Relaxed structures from a DFT study of Se on W's site in free-standing monolayer WSSe (Janus 2H)

They can include metastable forms and reference structures, such as a clean host or a free molecule. Learned potentials proposed many of the starting structures, and made any amorphous part.

A slab (S36Se37W35, charge +2), relaxed in r2SCAN+rVV10:
108
Lattice="19.4011 0 0 -9.7005 16.8018 0 0 0 19" pbc="T T F"
Se 6.474 1.878 7.836
Se 9.705 1.877 7.818
Se 12.943 1.872 7.833
Se -1.624 4.733 7.833
Se 4.861 4.67 7.837
Se 8.092 4.674 7.821
Se 11.322 4.67 7.826
Se 14.552 4.655 7.844
Se -3.242 7.475 7.826
Se 0.003 7.483 7.825
Se 3.241 7.471 7.819
Se 6.476 7.467 7.821
Se 9.703 7.471 7.826
Se 12.931 7.466 7.82
Se -4.849 10.257 7.823
Se -1.618 10.267 7.809
Se 1.61 10.263 7.808
Se 4.841 10.251 7.818
Se 8.089 10.273 7.833
Se 11.307 10.275 7.838
Se -6.413 13.031 7.825
Se 6.41 13.017 7.815
Se -3.218 13.064 7.821
Se -0.007 13.065 7.806
Se 3.207 13.053 7.811
Se 4.791 15.847 7.818
Se -4.816 15.872 7.848
Se -1.61 15.874 7.816
Se 1.599 15.87 7.815
Se 16.204 1.833 7.914
Se 3.234 1.869 7.878
Se -0.049 2.004 7.902
Se 1.633 4.695 7.852
Se 9.691 13.115 7.899
Se -7.983 15.764 7.897
Se 7.952 15.789 7.86
W 6.5 0.005 9.536
W 9.697 0.007 9.518
W 12.9 0.002 9.528
W 8.096 2.811 9.526
W 11.318 2.801 9.526
W -3.243 5.622 9.541
W 0.005 5.637 9.543
W 3.253 5.627 9.539
W 6.481 5.607 9.527
W 9.704 5.604 9.524
W 12.934 5.608 9.529
W -1.62 8.415 9.521
W 1.623 8.411 9.52
W 4.853 8.395 9.522
W 8.084 8.403 9.527
W 11.322 8.4 9.528
W 14.543 8.398 9.525
W -6.455 11.185 9.534
W -3.224 11.193 9.519
W -0.004 11.2 9.51
W 3.216 11.188 9.514
W 6.45 11.172 9.531
W 9.692 11.204 9.547
W -4.816 13.99 9.538
W -1.605 14.003 9.516
W 1.596 13.994 9.512
W 4.807 13.976 9.521
W 4.874 2.815 9.552
W 14.547 2.793 9.555
W 1.657 2.883 9.596
W -1.642 2.952 9.6
W -7.965 13.905 9.591
W 7.943 13.96 9.557
W 6.356 16.704 9.581
W -6.373 16.796 9.593
Se 0.594 0.341 9.68
S -0.004 13.061 11.049
S 16.182 1.845 11.074
S 3.283 1.895 11.121
S 6.498 1.877 11.069
S 9.705 1.871 11.056
S 12.918 1.868 11.071
S 1.646 4.746 11.096
S 4.874 4.689 11.071
S 8.097 4.675 11.059
S 11.316 4.67 11.056
S 14.538 4.674 11.072
S -1.629 4.787 11.114
S -3.241 7.491 11.06
S 0.004 7.507 11.061
S 3.241 7.49 11.062
S 6.473 7.47 11.059
S 9.703 7.468 11.056
S 12.933 7.469 11.064
S -4.836 10.254 11.057
S -1.611 10.273 11.054
S 1.607 10.271 11.05
S 4.827 10.251 11.054
S 8.08 10.258 11.07
S 11.315 10.258 11.067
S -6.371 13 11.107
S 3.195 13.047 11.051
S 6.378 13.005 11.085
S -3.199 13.054 11.057
S 9.686 13.099 11.059
S 4.738 15.821 11.087
S 7.927 15.787 11.07
S -4.766 15.854 11.092
S -1.593 15.865 11.059
S 1.589 15.859 11.051
S -0.047 2.11 11.194
S -7.895 15.704 11.19

A slab (S36Se37W35, charge +2, net moment 2 μB), relaxed in r2SCAN+rVV10:
108
Lattice="19.4011 0 0 -9.7005 16.8018 0 0 0 19" pbc="T T F"
Se 6.467 1.873 7.823
Se 9.701 1.876 7.802
Se 12.935 1.88 7.818
Se -1.625 4.723 7.837
Se 1.626 4.688 7.843
Se 4.856 4.662 7.824
Se 8.09 4.669 7.807
Se 11.32 4.672 7.814
Se 14.549 4.667 7.834
Se -3.242 7.474 7.819
Se 0.001 7.477 7.815
Se 3.239 7.467 7.803
Se 6.476 7.461 7.802
Se 9.707 7.465 7.813
Se 12.932 7.465 7.817
Se -4.848 10.255 7.818
Se -1.62 10.265 7.799
Se 1.611 10.262 7.788
Se 4.847 10.251 7.791
Se 8.096 10.259 7.817
Se 11.317 10.263 7.834
Se -6.423 13.032 7.836
Se 6.428 13.028 7.779
Se -3.224 13.062 7.815
Se -0.006 13.064 7.788
Se 3.214 13.055 7.786
Se 7.939 15.782 7.833
Se -4.826 15.864 7.842
Se -1.613 15.871 7.802
Se 1.602 15.872 7.791
Se 4.798 15.853 7.779
Se 3.223 1.86 7.885
Se 16.181 1.871 7.884
Se -0.06 1.976 7.924
Se 9.712 13.074 7.882
Se -8.018 15.761 7.924
W 6.497 0.001 9.525
W 9.701 0.005 9.499
W 12.906 0 9.504
W 4.874 2.812 9.544
W 8.093 2.806 9.511
W 11.313 2.802 9.511
W 14.539 2.801 9.541
W -3.246 5.627 9.536
W 0.007 5.635 9.539
W 3.251 5.624 9.525
W 6.477 5.604 9.511
W 9.702 5.6 9.512
W 12.93 5.605 9.523
W -1.618 8.413 9.512
W 1.624 8.412 9.503
W 4.855 8.397 9.499
W 8.084 8.394 9.511
W 11.32 8.392 9.523
W 14.547 8.398 9.521
W -6.449 11.176 9.536
W -3.223 11.192 9.512
W 0.001 11.201 9.493
W 3.225 11.189 9.488
W 6.454 11.175 9.504
W 9.696 11.188 9.54
W 7.987 13.923 9.536
W -4.816 13.989 9.538
W -1.603 14.001 9.503
W 1.603 13.998 9.488
W 4.823 13.985 9.493
W 6.351 16.752 9.538
W -1.66 2.933 9.602
W 1.649 2.894 9.601
W -7.992 13.894 9.601
W -6.367 16.781 9.601
Se 0.651 0.373 9.763
S 8.027 15.836 10.896
S 9.702 1.866 11.04
S 8.091 4.67 11.044
S 11.311 4.666 11.046
S 3.244 7.493 11.043
S 6.468 7.467 11.04
S 9.698 7.46 11.046
S -1.604 10.274 11.041
S 1.616 10.274 11.029
S 4.835 10.256 11.031
S 0.006 13.062 11.029
S 3.206 13.051 11.018
S -1.588 15.863 11.043
S 1.599 15.859 11.031
S 3.289 1.897 11.12
S 6.499 1.874 11.058
S 12.909 1.861 11.052
S 16.152 1.853 11.072
S 4.874 4.689 11.058
S 14.534 4.676 11.065
S -1.633 4.782 11.106
S 1.65 4.757 11.095
S -3.237 7.494 11.056
S 0.008 7.509 11.051
S 12.933 7.465 11.057
S -4.829 10.25 11.056
S 8.067 10.247 11.052
S 11.318 10.246 11.064
S -6.375 12.995 11.105
S 6.391 13.015 11.058
S -3.192 13.053 11.05
S 9.682 13.057 11.072
S -4.754 15.849 11.095
S 4.765 15.826 11.058
S -0.047 2.128 11.221
S -7.879 15.695 11.22

A slab (S36Se37W35), relaxed in r2SCAN+rVV10:
108
Lattice="19.4011 0 0 -9.7005 16.8018 0 0 0 19" pbc="T T F"
Se 6.465 1.871 7.846
Se 9.701 1.871 7.835
Se 12.937 1.871 7.846
Se -1.625 4.706 7.843
Se 1.625 4.705 7.843
Se 4.851 4.665 7.843
Se 8.084 4.666 7.838
Se 11.317 4.666 7.838
Se 14.551 4.665 7.843
Se -3.236 7.477 7.828
Se 0 7.483 7.826
Se 3.237 7.477 7.828
Se 6.47 7.462 7.837
Se 9.701 7.464 7.839
Se 12.931 7.462 7.837
Se -4.845 10.257 7.833
Se -1.614 10.268 7.823
Se 1.614 10.268 7.823
Se 4.846 10.257 7.834
Se 11.313 10.264 7.85
Se -6.437 13.033 7.849
Se 6.437 13.033 7.849
Se -3.218 13.056 7.832
Se 0 13.064 7.824
Se 3.218 13.056 7.833
Se -4.795 15.849 7.846
Se 4.795 15.849 7.846
Se -1.603 15.867 7.829
Se 1.603 15.867 7.829
Se 0 1.944 7.885
Se 3.215 1.867 7.89
Se 16.187 1.866 7.89
Se 8.088 10.264 7.85
Se 9.701 13.081 7.891
Se -7.935 15.83 7.882
Se 7.935 15.83 7.882
W 9.701 0 9.532
W 8.087 2.801 9.537
W 11.314 2.801 9.537
W -3.246 5.633 9.539
W 0 5.643 9.536
W 3.246 5.633 9.539
W 6.47 5.599 9.537
W 9.701 5.598 9.536
W 12.932 5.599 9.537
W -4.848 8.399 9.533
W -1.616 8.413 9.527
W 1.617 8.413 9.527
W 4.849 8.399 9.533
W 8.084 8.393 9.54
W 11.318 8.393 9.539
W -6.45 11.175 9.547
W -3.222 11.191 9.53
W 0 11.201 9.524
W 3.223 11.191 9.53
W 6.45 11.175 9.547
W -4.816 13.973 9.546
W -1.604 13.997 9.529
W 1.604 13.997 9.529
W 4.817 13.973 9.546
W -3.196 16.794 9.542
W 3.196 16.794 9.542
W 4.852 2.807 9.553
W 14.55 2.807 9.553
W -1.595 2.871 9.566
W 1.597 2.87 9.566
W 9.701 11.184 9.56
W -7.992 13.939 9.589
W 7.993 13.939 9.59
W -6.347 16.793 9.588
W 6.347 16.792 9.588
Se 9.701 16.065 9.652
S 0 1.976 11.048
S 3.234 1.88 11.08
S 6.48 1.867 11.071
S 9.701 1.866 11.066
S 12.921 1.867 11.071
S 16.168 1.879 11.079
S -1.628 4.743 11.08
S 1.628 4.742 11.08
S 4.855 4.68 11.073
S 8.086 4.666 11.067
S 11.315 4.666 11.067
S 14.546 4.68 11.073
S -3.232 7.489 11.067
S 0 7.499 11.066
S 3.233 7.489 11.068
S 6.465 7.463 11.066
S 9.701 7.459 11.069
S 12.936 7.463 11.066
S 8.078 10.248 11.078
S 11.324 10.248 11.078
S -4.831 10.251 11.069
S -1.609 10.269 11.061
S 1.609 10.269 11.061
S 4.831 10.251 11.069
S -6.4 13.007 11.103
S -3.201 13.048 11.069
S 3.201 13.047 11.069
S 6.4 13.007 11.103
S 9.701 13.041 11.105
S 0 13.06 11.061
S -4.755 15.835 11.095
S 4.754 15.834 11.095
S -1.592 15.859 11.069
S 1.592 15.859 11.069
S -7.854 15.795 11.176
S 7.853 15.795 11.177

A slab (S36Se37W35, net moment 2 μB), relaxed in r2SCAN+rVV10:
108
Lattice="19.4011 0 0 -9.7005 16.8018 0 0 0 19" pbc="T T F"
Se 6.459 1.866 7.837
Se 9.701 1.867 7.826
Se 12.944 1.866 7.838
Se 0 1.978 7.845
Se -1.622 4.708 7.827
Se 1.623 4.708 7.827
Se 4.848 4.659 7.832
Se 8.083 4.66 7.827
Se 11.319 4.66 7.827
Se 14.554 4.659 7.833
Se -3.238 7.477 7.817
Se 0.001 7.487 7.814
Se 3.239 7.477 7.817
Se 6.471 7.46 7.823
Se 9.701 7.459 7.825
Se 12.932 7.459 7.823
Se -4.848 10.26 7.82
Se -1.615 10.271 7.812
Se 1.616 10.271 7.812
Se 4.849 10.26 7.821
Se 8.088 10.262 7.836
Se 11.314 10.262 7.836
Se -6.449 13.043 7.845
Se 6.45 13.043 7.846
Se -3.222 13.058 7.823
Se 0.001 13.068 7.814
Se 3.223 13.058 7.824
Se -4.806 15.846 7.826
Se 4.807 15.846 7.826
Se -1.607 15.868 7.825
Se 1.609 15.868 7.825
Se 3.198 1.861 7.888
Se 16.204 1.861 7.889
Se 9.701 13.078 7.873
Se -7.963 15.836 7.851
Se 7.964 15.836 7.851
W 9.701 -0.001 9.525
W 4.851 2.803 9.544
W 8.086 2.795 9.527
W 11.317 2.795 9.528
W 14.552 2.803 9.544
W -3.243 5.629 9.527
W 0.001 5.644 9.523
W 3.245 5.629 9.527
W 6.468 5.597 9.525
W 9.701 5.594 9.524
W 12.934 5.597 9.525
W -4.851 8.4 9.52
W -1.618 8.415 9.515
W 1.619 8.415 9.515
W 4.853 8.4 9.52
W 8.085 8.39 9.526
W 11.317 8.39 9.526
W -6.453 11.175 9.535
W -3.225 11.192 9.519
W 0.001 11.203 9.513
W 3.227 11.192 9.519
W 6.455 11.175 9.535
W 9.701 11.183 9.546
W -4.822 13.98 9.537
W -1.606 13.996 9.52
W 1.607 13.996 9.52
W 4.823 13.98 9.537
W -3.211 16.791 9.535
W 3.212 16.791 9.535
W -1.594 2.894 9.561
W 1.595 2.894 9.561
W -8.023 13.942 9.577
W 8.025 13.943 9.578
W -6.343 16.764 9.577
W 6.344 16.764 9.578
Se 9.701 16.137 9.677
S -1.61 10.271 11.049
S 1.611 10.271 11.049
S 3.215 1.874 11.06
S 6.476 1.865 11.064
S 9.701 1.864 11.058
S 12.927 1.865 11.064
S 16.187 1.875 11.061
S 0.001 2.021 11.089
S 4.854 4.676 11.062
S 8.086 4.663 11.054
S 11.317 4.663 11.054
S 14.548 4.676 11.062
S -1.625 4.751 11.073
S 1.626 4.751 11.073
S -3.234 7.49 11.053
S 0.001 7.503 11.052
S 3.235 7.489 11.053
S 6.467 7.461 11.053
S 9.701 7.456 11.055
S 12.936 7.462 11.053
S 8.079 10.244 11.065
S 11.323 10.245 11.065
S -4.834 10.252 11.057
S 4.836 10.252 11.057
S -6.414 13.014 11.084
S -3.205 13.047 11.058
S 3.207 13.047 11.059
S 6.416 13.014 11.085
S 9.702 13.031 11.099
S 0.001 13.06 11.052
S -4.762 15.828 11.103
S 4.763 15.828 11.103
S -1.597 15.859 11.058
S 1.598 15.859 11.058
S -7.877 15.791 11.187
S 7.878 15.791 11.188

A slab (S36Se37W35, charge +1, net moment 1 μB), relaxed in r2SCAN+rVV10:
108
Lattice="19.4011 0 0 -9.7005 16.8018 0 0 0 19" pbc="T T F"
Se 6.461 1.87 7.842
Se 9.701 1.87 7.828
Se 12.942 1.87 7.845
Se -1.628 4.72 7.831
Se 1.628 4.721 7.83
Se 4.85 4.661 7.836
Se 8.084 4.662 7.831
Se 11.318 4.662 7.832
Se 14.552 4.66 7.838
Se -3.24 7.479 7.822
Se 0 7.491 7.817
Se 3.241 7.479 7.821
Se 6.471 7.459 7.828
Se 9.701 7.458 7.829
Se 12.93 7.458 7.828
Se -4.849 10.257 7.824
Se -1.615 10.271 7.815
Se 1.616 10.271 7.815
Se 4.849 10.257 7.825
Se 8.088 10.257 7.842
Se 11.313 10.257 7.842
Se -6.446 13.035 7.849
Se -3.22 13.055 7.826
Se 0.001 13.067 7.816
Se 3.221 13.055 7.828
Se -4.793 15.843 7.835
Se 4.793 15.843 7.839
Se -1.604 15.869 7.826
Se 1.605 15.869 7.828
Se 3.203 1.857 7.898
Se 16.199 1.856 7.902
Se 0 1.985 7.869
Se 6.446 13.035 7.851
Se 9.7 13.069 7.881
Se -7.941 15.831 7.887
Se 7.939 15.832 7.89
W 9.701 0.002 9.529
W 8.088 2.797 9.532
W 11.314 2.797 9.534
W -3.249 5.631 9.535
W 0 5.648 9.528
W 3.249 5.631 9.533
W 6.468 5.596 9.531
W 9.701 5.595 9.53
W 12.934 5.596 9.532
W -1.618 8.416 9.519
W 1.619 8.416 9.519
W 4.853 8.399 9.526
W 8.085 8.386 9.533
W 11.317 8.386 9.533
W 14.548 8.399 9.526
W -3.226 11.19 9.523
W 0 11.203 9.517
W 3.226 11.19 9.524
W 6.453 11.172 9.542
W 12.948 11.171 9.541
W -4.82 13.976 9.541
W -1.605 13.996 9.523
W 1.605 13.996 9.525
W 4.821 13.975 9.544
W -3.204 16.796 9.538
W 3.204 16.796 9.541
W 4.849 2.806 9.55
W 14.553 2.806 9.554
W -1.587 2.906 9.569
W 1.589 2.906 9.566
W 9.701 11.176 9.555
W -8.019 13.927 9.59
W 8.019 13.928 9.592
W -6.336 16.765 9.59
W 6.336 16.763 9.594
Se 9.701 16.1 9.663
S 3.221 1.869 11.069
S 6.478 1.869 11.069
S 9.7 1.865 11.065
S 12.923 1.869 11.072
S 16.182 1.868 11.073
S 0 2.01 11.061
S 4.856 4.678 11.071
S 8.086 4.664 11.061
S 11.315 4.664 11.062
S 14.546 4.678 11.073
S -1.628 4.762 11.082
S 1.629 4.761 11.081
S -3.235 7.492 11.06
S 0 7.505 11.058
S 3.236 7.492 11.059
S 6.467 7.46 11.061
S 9.701 7.454 11.064
S 12.935 7.46 11.061
S -4.834 10.25 11.064
S 4.834 10.249 11.065
S 8.078 10.239 11.073
S 11.324 10.239 11.073
S -1.61 10.271 11.054
S 1.61 10.271 11.054
S -6.409 13.005 11.095
S -3.203 13.045 11.062
S 3.203 13.045 11.064
S 6.41 13.004 11.097
S 9.701 13.021 11.114
S 0 13.06 11.057
S -4.748 15.825 11.101
S 4.748 15.825 11.105
S -1.594 15.86 11.063
S 1.593 15.86 11.065
S -7.855 15.788 11.183
S 7.857 15.788 11.185

A slab (S36Se37W35, charge +1, net moment 3 μB), relaxed in r2SCAN+rVV10:
108
Lattice="19.4011 0 0 -9.7005 16.8018 0 0 0 19" pbc="T T F"
Se 6.469 1.865 7.826
Se 9.701 1.867 7.813
Se 12.933 1.865 7.826
Se -1.622 4.703 7.786
Se 1.623 4.703 7.786
Se 4.859 4.66 7.813
Se 8.087 4.661 7.809
Se 11.315 4.661 7.809
Se 14.543 4.661 7.814
Se -3.241 7.473 7.791
Se 0 7.483 7.789
Se 3.242 7.473 7.791
Se 6.474 7.463 7.8
Se 9.701 7.462 7.803
Se 12.928 7.462 7.8
Se -4.85 10.262 7.8
Se -1.617 10.272 7.789
Se 1.617 10.272 7.789
Se 4.851 10.262 7.8
Se 8.089 10.267 7.817
Se 11.313 10.267 7.817
Se -6.454 13.052 7.836
Se -3.226 13.063 7.811
Se 0 13.07 7.799
Se 3.226 13.063 7.811
Se 6.454 13.052 7.836
Se -4.812 15.852 7.826
Se -1.609 15.87 7.815
Se 1.61 15.87 7.815
Se 4.812 15.852 7.826
Se 3.231 1.86 7.872
Se 16.171 1.861 7.872
Se 0 1.961 7.876
Se 9.701 13.086 7.872
Se -7.97 15.858 7.87
Se 7.971 15.859 7.87
W 9.701 0 9.515
W 4.863 2.809 9.532
W 8.09 2.8 9.516
W 11.312 2.8 9.516
W 14.539 2.809 9.532
W -1.641 2.908 9.543
W 1.641 2.908 9.542
W -3.24 5.62 9.502
W 0 5.627 9.498
W 3.241 5.62 9.501
W 6.472 5.603 9.506
W 9.701 5.599 9.506
W 12.93 5.603 9.506
W -1.62 8.411 9.488
W 1.621 8.411 9.488
W 4.854 8.398 9.497
W 8.085 8.392 9.505
W 11.317 8.392 9.506
W 14.548 8.397 9.497
W -6.454 11.176 9.519
W -3.226 11.191 9.5
W 0 11.199 9.492
W 3.227 11.191 9.5
W 6.455 11.176 9.518
W 9.701 11.18 9.534
W -4.825 13.981 9.53
W -1.606 13.996 9.508
W 1.607 13.996 9.508
W 4.826 13.981 9.53
W -3.21 16.795 9.529
W 3.211 16.795 9.529
W -8.023 13.941 9.581
W 8.024 13.941 9.581
W -6.344 16.782 9.581
W 6.345 16.782 9.581
Se 9.701 16.091 9.765
S 9.701 1.867 11.048
S 0.001 1.974 10.988
S 4.858 4.688 11.043
S 8.087 4.671 11.039
S 11.315 4.671 11.04
S 14.544 4.688 11.044
S -3.234 7.483 11.028
S 0 7.495 11.02
S 3.235 7.483 11.028
S 6.467 7.466 11.034
S 9.701 7.46 11.037
S 12.935 7.466 11.034
S -4.833 10.248 11.038
S 4.834 10.248 11.037
S 8.077 10.241 11.049
S 11.324 10.241 11.05
S -1.61 10.264 11.027
S 1.611 10.264 11.026
S -3.205 13.043 11.045
S 3.206 13.043 11.045
S 0 13.054 11.037
S -1.596 15.858 11.049
S 1.596 15.858 11.049
S 3.239 1.891 11.062
S 6.484 1.872 11.056
S 12.918 1.872 11.057
S 16.163 1.891 11.063
S -1.62 4.749 11.062
S 1.621 4.749 11.061
S -6.411 13.004 11.079
S 6.412 13.004 11.079
S 9.701 13.016 11.1
S -4.761 15.83 11.096
S 4.762 15.83 11.096
S -7.858 15.783 11.214
S 7.859 15.783 11.214

A slab (S36Se37W35, charge +1, net moment 1 μB), relaxed in HSE06:
108
Lattice="19.3317 0 0 -9.6658 16.7417 0 0 0 19" pbc="T T F"
Se 6.437 1.864 7.849
Se 9.666 1.864 7.833
Se 12.895 1.864 7.849
Se 4.832 4.646 7.841
Se 8.055 4.646 7.836
Se 11.277 4.646 7.836
Se 14.5 4.645 7.841
Se -1.622 4.706 7.834
Se 1.622 4.706 7.834
Se 6.448 7.433 7.832
Se 9.666 7.433 7.833
Se 12.884 7.433 7.832
Se -3.229 7.455 7.825
Se 0 7.467 7.82
Se 3.229 7.455 7.825
Se -4.831 10.223 7.829
Se -1.61 10.237 7.82
Se 1.61 10.237 7.82
Se 4.831 10.223 7.83
Se 8.058 10.222 7.847
Se 11.273 10.222 7.847
Se -3.21 13.011 7.833
Se 0 13.022 7.822
Se 3.21 13.01 7.834
Se -4.777 15.788 7.844
Se -1.599 15.813 7.833
Se 1.598 15.813 7.833
Se 4.776 15.787 7.844
Se 3.193 1.85 7.906
Se 16.141 1.848 7.907
Se 0.001 1.987 7.869
Se -6.424 12.991 7.856
Se 6.424 12.991 7.857
Se 9.666 13.023 7.887
Se -7.919 15.778 7.904
Se 7.918 15.778 7.904
W 9.666 0.003 9.53
W 8.059 2.789 9.533
W 11.274 2.789 9.533
W -3.238 5.614 9.533
W 0 5.632 9.527
W 3.238 5.614 9.533
W 6.445 5.578 9.531
W 9.666 5.576 9.529
W 12.887 5.578 9.531
W -1.613 8.388 9.519
W 1.612 8.388 9.519
W 4.836 8.372 9.526
W 8.056 8.358 9.532
W 11.276 8.358 9.532
W 14.496 8.371 9.525
W 6.43 11.133 9.542
W 12.902 11.133 9.542
W -3.215 11.152 9.524
W 0 11.165 9.517
W 3.214 11.152 9.525
W -4.804 13.927 9.545
W -1.6 13.947 9.526
W 1.599 13.947 9.526
W 4.803 13.927 9.546
W -3.192 16.736 9.542
W 3.192 16.736 9.542
W 4.833 2.799 9.553
W 14.5 2.799 9.553
W -1.583 2.901 9.568
W 1.585 2.9 9.567
W 9.666 11.137 9.556
W -7.993 13.877 9.594
W 7.993 13.877 9.595
W -6.315 16.704 9.594
W 6.314 16.702 9.595
Se 9.667 16.045 9.674
S 0 2.005 11.049
S 3.211 1.864 11.068
S 6.456 1.864 11.068
S 9.666 1.86 11.061
S 12.877 1.864 11.068
S 16.123 1.863 11.068
S 8.058 4.649 11.058
S 11.275 4.649 11.058
S -1.622 4.749 11.078
S 1.622 4.749 11.078
S 4.839 4.665 11.068
S 14.494 4.665 11.068
S 6.443 7.435 11.057
S 9.666 7.428 11.059
S 12.889 7.435 11.056
S -3.224 7.467 11.055
S 0 7.481 11.054
S 3.224 7.467 11.056
S -4.816 10.214 11.061
S -1.604 10.236 11.051
S 1.604 10.236 11.051
S 4.816 10.214 11.061
S 8.048 10.203 11.07
S 11.283 10.202 11.07
S -6.386 12.958 11.095
S -3.192 12.999 11.061
S 0 13.014 11.054
S 3.191 12.999 11.062
S 6.386 12.958 11.095
S 9.666 12.971 11.114
S -4.731 15.77 11.102
S -1.587 15.804 11.062
S 1.587 15.804 11.062
S 4.73 15.769 11.103
S -7.831 15.73 11.179
S 7.83 15.73 11.18

A slab (S36Se37W35, net moment 2 μB), relaxed in HSE06:
108
Lattice="19.3317 0 0 -9.6658 16.7417 0 0 0 19" pbc="T T F"
Se 6.435 1.86 7.844
Se 9.666 1.861 7.832
Se 12.897 1.86 7.844
Se 4.83 4.644 7.837
Se 8.054 4.644 7.832
Se 11.278 4.644 7.832
Se 14.502 4.643 7.838
Se -1.616 4.694 7.832
Se 1.617 4.695 7.832
Se 6.447 7.434 7.828
Se 9.666 7.433 7.829
Se 12.885 7.434 7.828
Se -3.227 7.452 7.821
Se 0 7.464 7.818
Se 3.227 7.453 7.821
Se -4.831 10.225 7.825
Se -1.61 10.237 7.817
Se 1.61 10.237 7.817
Se 4.831 10.225 7.825
Se 8.058 10.226 7.84
Se 11.274 10.226 7.84
Se -3.212 13.013 7.829
Se 0 13.023 7.82
Se 3.212 13.014 7.83
Se -4.792 15.791 7.833
Se -1.603 15.813 7.831
Se 1.603 15.813 7.832
Se 4.792 15.791 7.833
Se 3.186 1.856 7.896
Se 16.146 1.855 7.896
Se 0 1.975 7.851
Se -6.428 12.998 7.851
Se 6.428 12.999 7.851
Se 9.666 13.031 7.877
Se -7.942 15.781 7.861
Se 7.943 15.781 7.862
W 9.666 0 9.527
W 4.833 2.795 9.545
W 8.056 2.787 9.529
W 11.276 2.787 9.529
W 14.499 2.795 9.545
W -3.232 5.612 9.527
W 0 5.628 9.523
W 3.232 5.612 9.527
W 6.444 5.579 9.525
W 9.666 5.575 9.524
W 12.888 5.579 9.525
W -4.835 8.372 9.52
W -1.613 8.388 9.515
W 1.612 8.388 9.515
W 4.835 8.372 9.52
W 8.055 8.361 9.525
W 11.276 8.361 9.525
W -6.431 11.137 9.535
W 6.431 11.137 9.535
W 9.666 11.143 9.545
W -3.215 11.154 9.52
W 0 11.165 9.514
W 3.215 11.154 9.52
W -4.806 13.931 9.539
W -1.601 13.947 9.522
W 1.601 13.947 9.522
W 4.806 13.931 9.539
W -3.2 16.733 9.537
W 3.201 16.732 9.538
W -1.591 2.889 9.562
W 1.591 2.889 9.562
W -7.999 13.892 9.578
W 7.999 13.892 9.579
W -6.324 16.703 9.579
W 6.325 16.703 9.579
Se 9.666 16.081 9.688
S 6.443 7.437 11.05
S 12.889 7.437 11.05
S -3.223 7.465 11.05
S 0 7.48 11.049
S 3.223 7.465 11.05
S -1.605 10.236 11.046
S 1.605 10.236 11.046
S 0 13.015 11.05
S 3.202 1.871 11.057
S 6.452 1.86 11.062
S 9.666 1.859 11.055
S 12.88 1.86 11.062
S 16.13 1.871 11.057
S 0.001 2.02 11.086
S 8.056 4.649 11.051
S 11.276 4.649 11.051
S -1.619 4.739 11.07
S 1.619 4.739 11.07
S 4.836 4.662 11.059
S 14.496 4.662 11.059
S 9.666 7.43 11.052
S -4.818 10.217 11.054
S 4.817 10.217 11.054
S 8.05 10.208 11.061
S 11.282 10.208 11.061
S -6.393 12.968 11.081
S -3.196 13.002 11.056
S 3.195 13.002 11.057
S 6.393 12.968 11.082
S 9.666 12.98 11.098
S -4.748 15.772 11.101
S -1.592 15.803 11.057
S 1.592 15.803 11.057
S 4.748 15.772 11.101
S -7.857 15.733 11.182
S 7.857 15.733 11.183

A slab (S36Se37W35), relaxed in HSE06:
108
Lattice="19.3317 0 0 -9.6658 16.7417 0 0 0 19" pbc="T T F"
Se 9.666 1.865 7.839
Se 4.833 4.65 7.846
Se 8.055 4.65 7.84
Se 11.277 4.65 7.84
Se 14.499 4.65 7.846
Se -1.618 4.692 7.844
Se 1.619 4.692 7.844
Se 6.447 7.437 7.839
Se 9.666 7.438 7.841
Se 12.885 7.437 7.839
Se -3.225 7.453 7.83
Se 0 7.46 7.828
Se 3.225 7.453 7.83
Se -4.828 10.223 7.836
Se -1.609 10.235 7.826
Se 1.609 10.235 7.826
Se 4.829 10.223 7.836
Se -3.208 13.013 7.837
Se 0 13.021 7.828
Se 3.208 13.013 7.837
Se -1.598 15.813 7.835
Se 1.599 15.813 7.835
Se 0 1.949 7.882
Se 3.201 1.861 7.896
Se 6.44 1.865 7.851
Se 12.891 1.865 7.851
Se 16.131 1.861 7.896
Se 8.058 10.229 7.852
Se 11.273 10.229 7.852
Se -6.417 12.992 7.856
Se 6.418 12.992 7.856
Se 9.666 13.034 7.893
Se -7.919 15.776 7.889
Se -4.783 15.794 7.85
Se 4.783 15.794 7.85
Se 7.919 15.776 7.889
W 9.666 0.001 9.533
W 8.058 2.792 9.537
W 11.274 2.792 9.537
W -3.233 5.615 9.537
W 0 5.626 9.533
W 3.234 5.615 9.537
W 6.446 5.581 9.535
W 9.666 5.579 9.534
W 12.885 5.581 9.535
W -4.832 8.372 9.531
W -1.611 8.386 9.525
W 1.611 8.386 9.525
W 4.832 8.372 9.531
W 8.055 8.364 9.537
W 11.277 8.364 9.537
W -6.427 11.137 9.546
W 6.428 11.137 9.546
W -3.212 11.154 9.529
W 0 11.164 9.523
W 3.212 11.154 9.529
W -4.802 13.927 9.547
W -1.599 13.949 9.529
W 1.599 13.949 9.529
W 4.802 13.927 9.547
W -3.188 16.736 9.543
W 3.188 16.736 9.543
W 4.835 2.799 9.552
W 14.497 2.799 9.552
W -1.594 2.869 9.566
W 1.594 2.869 9.566
W 9.666 11.145 9.558
W -7.975 13.889 9.59
W 7.975 13.889 9.59
W -6.326 16.728 9.589
W 6.326 16.728 9.589
Se 9.666 16.028 9.662
S 0 1.979 11.046
S 3.219 1.877 11.074
S 6.456 1.863 11.068
S 9.666 1.861 11.062
S 12.875 1.863 11.068
S 16.113 1.877 11.074
S -1.621 4.731 11.075
S 1.621 4.731 11.075
S 4.837 4.667 11.068
S 8.057 4.652 11.062
S 11.275 4.652 11.062
S 14.495 4.667 11.068
S 6.442 7.438 11.06
S 9.666 7.434 11.063
S 12.89 7.438 11.06
S -3.221 7.465 11.061
S 0 7.476 11.06
S 3.221 7.465 11.061
S -4.814 10.216 11.064
S -1.603 10.235 11.056
S 1.603 10.235 11.056
S 4.814 10.216 11.064
S 8.049 10.211 11.073
S 11.283 10.211 11.073
S -6.38 12.963 11.098
S -3.191 13.003 11.065
S 0 13.015 11.057
S 3.191 13.003 11.065
S 6.38 12.963 11.098
S 9.666 12.989 11.103
S -4.74 15.778 11.096
S -1.587 15.804 11.066
S 1.587 15.804 11.066
S 4.74 15.778 11.096
S -7.836 15.737 11.174
S 7.837 15.737 11.173
